Relaxed crystal structures

Nb3WMo6 (P21/m), relaxed in r2SCAN:
{"group": "P2_1/m", "cell": {"a": 7.825, "b": 4.515, "c": 9.578, "beta": 105.7}, "sites": [["Nb", "2e", 0.0509, 0.25, 0.4002], ["Nb", "2e", 0.2514, 0.25, 0.9981], ["Nb", "2e", 0.8484, 0.25, 0.8005], ["W", "2e", 0.4506, 0.25, 0.5988], ["Mo", "2e", 0.1546, 0.25, 0.6985], ["Mo", "2e", 0.3556, 0.25, 0.3023], ["Mo", "2e", 0.5468, 0.25, 0.8987], ["Mo", "2e", 0.6488, 0.25, 0.2026], ["Mo", "2e", 0.7453, 0.25, 0.4988], ["Mo", "2e", 0.9475, 0.25, 0.1018]]}
